Relaxed structures from a DFT study of Bi on Si's site at the intrinsic stacking fault on (111) in Si (Fd-3m)

They can include metastable forms, forms that only their symmetry keeps from distorting, and reference structures, such as a clean host or a free molecule. Many lattices were held, and may come from another functional. Learned potentials proposed many of the starting structures, and made any amorphous part.

A periodic cell with the fault and a point defect at one site (1 Bi and 191 Si atoms, charge +1), relaxed in r2SCAN:
192
Lattice="11.54 -6.6626 0 0 13.3252 0 0 0 25.1684" pbc="T T T"
Si 5.774 -3.333 2.328
Si 9.579 -3.283 2.325
Bi 0 0.001 2.328
Si 3.906 0.009 2.325
Si 7.693 0.001 2.326
Si 5.765 3.329 2.328
Si 9.594 3.277 2.325
Si 1.96 3.38 2.325
Si 0 6.668 2.328
Si 3.846 6.664 2.326
Si 7.634 6.672 2.325
Si 1.945 9.939 2.325
Si 7.691 -4.44 3.132
Si 5.801 -1.12 3.128
Si 9.611 -1.078 3.128
Si 3.848 2.223 3.132
Si 7.668 2.201 3.128
Si 5.739 5.542 3.128
Si 1.93 5.585 3.128
Si 0 8.882 3.133
Si 3.871 8.864 3.128
Si 2.135 -1.232 3.21
Si 0 2.467 3.21
Si 9.405 5.431 3.21
Si 7.686 -4.436 5.485
Si 1.946 -1.122 5.538
Si 5.774 -1.109 5.484
Si 9.614 -1.105 5.484
Si 0 2.249 5.538
Si 3.853 2.226 5.485
Si 7.691 2.219 5.484
Si 9.593 5.541 5.538
Si 1.925 5.557 5.484
Si 5.765 5.553 5.484
Si 0 8.877 5.486
Si 3.849 8.881 5.484
Si 9.606 -5.544 6.27
Si 3.87 -2.233 6.296
Si 7.695 -2.217 6.271
Si 1.933 1.118 6.27
Si 5.771 1.109 6.271
Si 9.614 1.112 6.271
Si 3.845 4.446 6.271
Si 7.669 4.43 6.296
Si 0 4.471 6.297
Si 1.926 7.775 6.271
Si 5.769 7.772 6.271
Si 0 11.094 6.27
Si 9.616 -5.55 8.624
Si 3.857 -2.225 8.642
Si 7.694 -2.219 8.624
Si 1.924 1.112 8.625
Si 5.769 1.111 8.624
Si 9.615 1.113 8.624
Si 3.845 4.444 8.624
Si 7.683 4.438 8.642
Si 0 4.455 8.642
Si 1.924 7.776 8.624
Si 5.77 7.773 8.624
Si 0 11.105 8.625
Si 5.778 -3.334 9.419
Si 9.616 -3.328 9.411
Si 0 0.002 9.407
Si 3.848 0.001 9.411
Si 7.693 0.002 9.41
Si 1.923 3.335 9.411
Si 5.761 3.328 9.419
Si 9.615 3.332 9.411
Si 0 6.674 9.419
Si 3.846 6.664 9.41
Si 7.692 6.664 9.411
Si 1.925 9.995 9.411
Si 5.773 -3.331 11.786
Si 9.616 -3.33 11.781
Si 0 0.002 11.779
Si 3.847 0.002 11.781
Si 7.694 0.002 11.78
Si 1.924 3.333 11.781
Si 5.767 3.331 11.786
Si 9.618 3.333 11.781
Si 0 6.668 11.786
Si 3.847 6.664 11.78
Si 7.694 6.665 11.781
Si 1.923 9.995 11.781
Si 9.617 -5.551 12.569
Si 3.847 -2.219 12.566
Si 7.695 -2.218 12.571
Si 1.923 1.112 12.569
Si 5.77 1.11 12.571
Si 9.615 1.113 12.571
Si 0 4.443 12.567
Si 3.845 4.444 12.571
Si 7.693 4.443 12.566
Si 1.925 7.775 12.571
Si 5.77 7.773 12.571
Si 0 11.106 12.569
Si 9.617 -5.551 14.94
Si 3.846 -2.219 14.935
Si 7.694 -2.219 14.94
Si 1.924 1.111 14.939
Si 5.771 1.111 14.94
Si 9.616 1.111 14.94
Si 0 4.441 14.936
Si 3.847 4.444 14.94
Si 7.695 4.444 14.936
Si 1.924 7.774 14.94
Si 5.77 7.774 14.94
Si 0 11.106 14.939
Si 5.768 -3.329 15.72
Si 9.618 -3.33 15.723
Si 0.001 0.001 15.725
Si 3.847 0.001 15.723
Si 7.694 0.001 15.726
Si 1.924 3.333 15.723
Si 5.773 3.334 15.72
Si 9.617 3.333 15.723
Si 0.001 6.661 15.72
Si 3.847 6.664 15.726
Si 7.694 6.663 15.723
Si 1.924 9.995 15.723
Si 5.765 -3.328 18.07
Si 9.616 -3.33 18.074
Si 0 0 18.077
Si 3.848 0.001 18.074
Si 7.694 0 18.077
Si 1.924 3.333 18.074
Si 5.775 3.335 18.07
Si 9.616 3.331 18.074
Si 0 6.657 18.07
Si 3.847 6.663 18.077
Si 7.692 6.663 18.074
Si 1.924 9.993 18.074
Si 7.688 -4.438 18.844
Si 3.853 2.225 18.844
Si 0 8.877 18.844
Si 1.925 -1.111 18.854
Si 5.77 -1.109 18.857
Si 9.617 -1.11 18.858
Si 0 2.223 18.854
Si 7.694 2.221 18.858
Si 1.924 5.552 18.858
Si 5.77 5.553 18.858
Si 9.616 5.552 18.854
Si 3.847 8.884 18.857
Si 7.679 -4.433 21.193
Si 1.927 -1.113 21.208
Si 5.77 -1.109 21.212
Si 9.615 -1.11 21.212
Si 0 2.226 21.208
Si 3.861 2.229 21.193
Si 7.694 2.22 21.212
Si 9.612 5.55 21.207
Si 1.924 5.552 21.212
Si 5.77 5.554 21.212
Si 0 8.867 21.193
Si 3.846 8.883 21.212
Si 9.601 -5.543 21.961
Si 3.849 -2.222 21.994
Si 7.693 -2.22 21.995
Si 1.94 1.12 21.962
Si 5.771 1.111 21.995
Si 9.616 1.11 21.995
Si 0 4.445 21.994
Si 3.847 4.443 21.995
Si 7.691 4.441 21.994
Si 1.924 7.773 21.995
Si 5.769 7.774 21.995
Si 0 11.086 21.962
Si 9.575 -5.528 24.309
Si 3.855 -2.225 24.349
Si 1.964 1.135 24.309
Si 7.684 4.437 24.349
Si 0 4.452 24.349
Si 0 11.057 24.31
Si 7.692 -2.219 24.35
Si 5.771 1.111 24.35
Si 9.616 1.109 24.351
Si 3.847 4.443 24.35
Si 1.924 7.772 24.35
Si 5.768 7.774 24.35
Si 0 0.001 24.876
Si 5.775 -3.334 25.142
Si 9.621 -3.32 25.136
Si 3.853 -0.009 25.136
Si 7.693 0 25.139
Si 1.918 3.342 25.136
Si 5.764 3.328 25.142
Si 9.605 3.331 25.136
Si 0 6.67 25.142
Si 3.846 6.663 25.139
Si 7.687 6.654 25.136
Si 1.934 9.993 25.136

A periodic cell with the fault and a point defect at one site (1 Bi and 191 Si atoms, charge +1), relaxed in r2SCAN:
192
Lattice="11.54 -6.6626 0 0 13.3252 0 0 0 25.1684" pbc="T T T"
Si 5.765 -3.328 2.338
Si 9.606 -3.33 2.344
Si 3.853 0.009 2.344
Si 7.694 0 2.34
Si 1.935 3.333 2.344
Si 5.775 3.334 2.338
Si 9.622 3.321 2.345
Si 0.001 6.657 2.338
Si 3.847 6.663 2.34
Si 7.687 6.673 2.344
Si 1.919 9.984 2.344
Si 0 0.001 2.602
Si 7.685 -4.436 3.133
Si 5.772 -1.11 3.13
Si 9.617 -1.109 3.129
Si 3.855 2.226 3.133
Si 7.693 2.22 3.13
Si 1.925 5.554 3.13
Si 5.769 5.552 3.129
Si 0.001 8.875 3.133
Si 3.848 8.883 3.13
Si 1.964 -1.133 3.171
Si 0 2.269 3.171
Si 9.576 5.529 3.17
Si 7.691 -4.44 5.487
Si 1.939 -1.119 5.519
Si 5.771 -1.11 5.486
Si 9.616 -1.11 5.485
Si 0 2.239 5.518
Si 3.849 2.222 5.487
Si 7.693 2.22 5.486
Si 9.601 5.543 5.518
Si 1.924 5.553 5.485
Si 5.769 5.553 5.485
Si 0 8.881 5.487
Si 3.847 8.883 5.486
Si 9.613 -5.55 6.273
Si 3.86 -2.228 6.286
Si 7.694 -2.219 6.268
Si 1.927 1.113 6.273
Si 5.771 1.11 6.268
Si 9.616 1.111 6.268
Si 3.846 4.443 6.268
Si 7.68 4.434 6.285
Si 0 4.458 6.285
Si 1.925 7.773 6.268
Si 5.77 7.772 6.268
Si 0 11.1 6.273
Si 9.615 -5.551 8.624
Si 3.852 -2.224 8.633
Si 7.693 -2.22 8.621
Si 1.924 1.111 8.624
Si 5.77 1.11 8.621
Si 9.615 1.111 8.62
Si -0.001 4.449 8.633
Si 3.846 4.442 8.62
Si 7.687 4.438 8.633
Si 1.923 7.773 8.621
Si 5.769 7.773 8.621
Si -0.001 11.103 8.624
Si 5.775 -3.334 9.412
Si 9.616 -3.33 9.408
Si 0 0 9.406
Si 3.848 0 9.408
Si 7.693 0 9.406
Si 1.923 3.333 9.407
Si 5.765 3.329 9.412
Si 9.615 3.33 9.407
Si 0 6.669 9.412
Si 3.846 6.663 9.406
Si 7.691 6.663 9.408
Si 1.924 9.993 9.408
Si 5.772 -3.332 11.781
Si 9.615 -3.331 11.777
Si 0 0.001 11.777
Si 3.846 0.002 11.777
Si 7.693 0.001 11.776
Si 1.924 3.332 11.777
Si 5.767 3.331 11.78
Si 9.617 3.332 11.777
Si 0 6.666 11.78
Si 3.846 6.663 11.776
Si 7.693 6.664 11.777
Si 1.922 9.994 11.777
Si 9.616 -5.552 12.566
Si 3.846 -2.22 12.562
Si 7.694 -2.219 12.567
Si 1.922 1.111 12.566
Si 5.77 1.11 12.567
Si 9.615 1.111 12.566
Si -0.001 4.442 12.562
Si 3.845 4.443 12.566
Si 7.693 4.442 12.562
Si 1.924 7.774 12.566
Si 5.769 7.772 12.567
Si -0.001 11.105 12.566
Si 9.616 -5.551 14.936
Si 3.844 -2.219 14.93
Si 7.693 -2.219 14.936
Si 1.923 1.112 14.936
Si 5.77 1.111 14.936
Si 9.616 1.111 14.936
Si 0 4.441 14.93
Si 3.846 4.443 14.936
Si 7.695 4.444 14.93
Si 1.923 7.774 14.936
Si 5.769 7.774 14.936
Si 0 11.106 14.936
Si 5.766 -3.328 15.714
Si 9.617 -3.33 15.719
Si 0 0.001 15.722
Si 3.846 0.001 15.719
Si 7.693 0.001 15.721
Si 1.922 3.333 15.719
Si 5.773 3.335 15.714
Si 9.616 3.333 15.719
Si 0 6.66 15.714
Si 3.846 6.664 15.721
Si 7.693 6.663 15.719
Si 1.924 9.996 15.719
Si 5.761 -3.325 18.063
Si 9.615 -3.329 18.071
Si -0.001 0.002 18.075
Si 3.848 0.002 18.071
Si 7.693 0.001 18.072
Si 1.925 3.333 18.071
Si 5.779 3.337 18.063
Si 9.616 3.331 18.071
Si 0 6.654 18.063
Si 3.847 6.664 18.072
Si 7.692 6.665 18.071
Si 1.923 9.994 18.071
Si 7.683 -4.434 18.835
Si 3.857 2.228 18.835
Si 0 8.873 18.835
Si 1.923 -1.109 18.852
Si 5.77 -1.108 18.853
Si 9.616 -1.11 18.853
Si 0 2.223 18.853
Si 7.695 2.221 18.853
Si 1.925 5.552 18.853
Si 5.77 5.554 18.853
Si 9.616 5.553 18.853
Si 3.845 8.884 18.853
Si 7.67 -4.427 21.183
Si 1.933 -1.115 21.208
Si 5.77 -1.106 21.208
Si 9.614 -1.111 21.208
Si 0 2.234 21.209
Si 3.871 2.236 21.182
Si 7.696 2.22 21.207
Si 9.607 5.548 21.209
Si 1.927 5.552 21.207
Si 5.771 5.557 21.208
Si 0 8.857 21.182
Si 3.844 8.883 21.208
Si 9.594 -5.538 21.943
Si 1.947 1.125 21.941
Si 0 11.079 21.942
Si 3.853 -2.223 21.994
Si 7.69 -2.216 21.995
Si 5.775 1.112 21.995
Si 9.615 1.107 21.995
Si 3.851 4.447 21.995
Si 7.687 4.439 21.995
Si 0.001 4.451 21.994
Si 1.926 7.77 21.995
Si 5.765 7.775 21.995
Si 9.405 -5.429 24.27
Si 3.849 -2.221 24.347
Si 2.135 1.233 24.27
Si 0.001 4.445 24.347
Si 7.692 4.441 24.347
Si 0 10.86 24.269
Si 7.669 -2.199 24.351
Si 5.801 1.122 24.351
Si 9.611 1.079 24.351
Si 3.872 4.463 24.351
Si 1.929 7.742 24.351
Si 5.739 7.785 24.352
Bi 0.001 0.001 25.15
Si 5.766 -3.328 25.152
Si 9.595 -3.275 25.155
Si 3.907 -0.007 25.156
Si 7.694 0.001 25.153
Si 5.775 3.335 25.152
Si 9.58 3.285 25.156
Si 1.947 3.388 25.156
Si 0 6.659 25.152
Si 3.847 6.663 25.153
Si 7.634 6.655 25.155
Si 1.961 9.948 25.156
